Relaxed structures: Pnma PtSi(011) on Pmc21 AlInN2(110) [wurtzite (10-10)]

1 cell of PtSi(011) on 1 of AlInN2(110), with [100] along [001]; the film is strained by −4.3% and −4.4% in the plane and +5.5% along its normal. The learned potential PET-MAD placed the film on the substrate, for up to three pairs of terminations. DFT then relaxed up to 6 Å on each side of the interface, with the rest of the substrate held and the rest of the film rigid, and the same atoms of each slab alone.

The interface (14 Al, 14 In, 28 N, 16 Pt and 16 Si atoms), relaxed in r2SCAN+rVV10:
88
Lattice="5.3682 0 0 0 6.6342 0 0 0 44.8" pbc="T T F"
N 4.524 0.825 6.675
In 2.784 4.369 6.714
N 4.824 4.432 6.69
Al 2.799 0.988 6.985
N 1.851 6.121 7.415
In 5.324 2.567 7.475
Al 5.327 6.021 7.485
N 2.12 2.564 7.65
N 4.867 6.08 9.409
N 4.568 2.471 9.535
Al 2.7 2.615 9.521
In 2.69 5.978 9.476
N 1.886 1.12 10.308
Al 5.367 1.007 10.388
In 5.346 4.237 10.408
N 2.163 4.17 10.479
N 4.87 1.065 12.245
In 2.688 0.996 12.284
Al 2.695 4.236 12.328
N 4.572 4.103 12.404
Al 0.011 2.63 13.244
N 1.888 2.763 13.169
N 2.185 5.801 13.328
In 0.004 5.87 13.289
In 2.688 2.626 15.14
N 4.87 2.695 15.1
Al 2.695 5.865 15.184
N 4.572 5.733 15.26
N 1.888 4.392 16.025
In 0.004 0.865 16.145
Al 0.011 4.26 16.1
N 2.185 0.796 16.184
Al 2.695 0.861 18.04
In 2.688 4.255 17.995
N 4.87 4.324 17.956
N 4.572 0.728 18.115
N 1.888 6.022 18.88
N 2.185 2.426 19.04
In 0.004 2.495 19
Al 0.011 5.889 18.956
N 4.863 5.936 20.801
Al 2.699 2.484 20.884
In 2.683 5.875 20.861
N 4.578 2.379 20.964
N 1.892 1.02 21.742
Al 0.007 0.877 21.775
N 2.172 4.027 21.901
In 5.353 4.137 21.91
N 4.854 0.918 23.58
In 2.689 0.921 23.713
Al 2.678 4.096 23.729
N 4.556 4.002 23.893
N 2.125 5.667 24.611
Al 5.262 2.427 24.677
N 1.814 2.676 24.735
In 5.315 5.819 24.964
Si 2.839 5.789 26.236
Si 2.377 2.593 26.406
Pt 4.266 1.097 26.78
Pt 4.194 3.939 27.204
Pt 1.561 0.672 27.594
Pt 1.515 4.462 27.828
Si 5.069 5.959 28.442
Si 0.325 2.476 28.51
Si 3.288 4.294 29.515
Si 2.558 1.006 29.669
Pt 4.305 2.379 30.496
Pt 1.569 5.626 30.575
Pt 4.261 6.211 30.838
Pt 1.612 2.87 30.977
Si 0.627 0.907 31.853
Si 5.199 4.239 31.874
Si 3.349 2.609 32.771
Si 2.517 5.927 32.765
Pt 4.283 0.625 33.724
Pt 1.579 3.947 33.714
Pt 1.611 1.136 34.172
Pt 4.252 4.45 34.181
Si 5.246 2.49 35.1
Si 0.618 5.809 35.1
Si 3.311 0.845 36.066
Si 2.549 4.163 36.063
Pt 1.542 2.217 36.954
Pt 4.313 5.535 36.964
Pt 4.245 2.752 37.264
Pt 1.611 6.068 37.265
Si 5.157 0.762 38.176
Si 0.706 4.075 38.176

The strained slab of Pnma PtSi(011) alone (16 Pt and 16 Si atoms), relaxed in r2SCAN+rVV10:
32
Lattice="5.3682 0 0 0 6.6342 0 0 0 25.6" pbc="T T F"
Si 2.548 2.631 6.894
Si 3.405 5.947 6.893
Pt 1.629 0.657 7.93
Pt 4.325 3.973 7.931
Pt 4.278 1.219 8.134
Pt 1.676 4.537 8.135
Si 0.682 2.585 9.032
Si 5.271 5.902 9.031
Si 2.655 0.959 10.031
Si 3.3 4.274 10.032
Pt 4.336 2.336 10.997
Pt 1.617 5.655 10.99
Pt 1.643 2.846 11.385
Pt 4.309 6.162 11.389
Si 0.683 0.882 12.339
Si 5.27 4.199 12.341
Si 3.393 2.548 13.236
Si 2.562 5.867 13.23
Pt 4.328 0.564 14.189
Pt 1.623 3.886 14.179
Pt 1.656 1.075 14.638
Pt 4.297 4.389 14.646
Si 5.291 2.429 15.566
Si 0.663 5.749 15.565
Si 3.355 0.785 16.531
Si 2.594 4.102 16.529
Pt 1.586 2.157 17.419
Pt 4.358 5.474 17.429
Pt 4.29 2.691 17.729
Pt 1.656 6.007 17.73
Si 5.202 0.702 18.641
Si 0.751 4.015 18.642
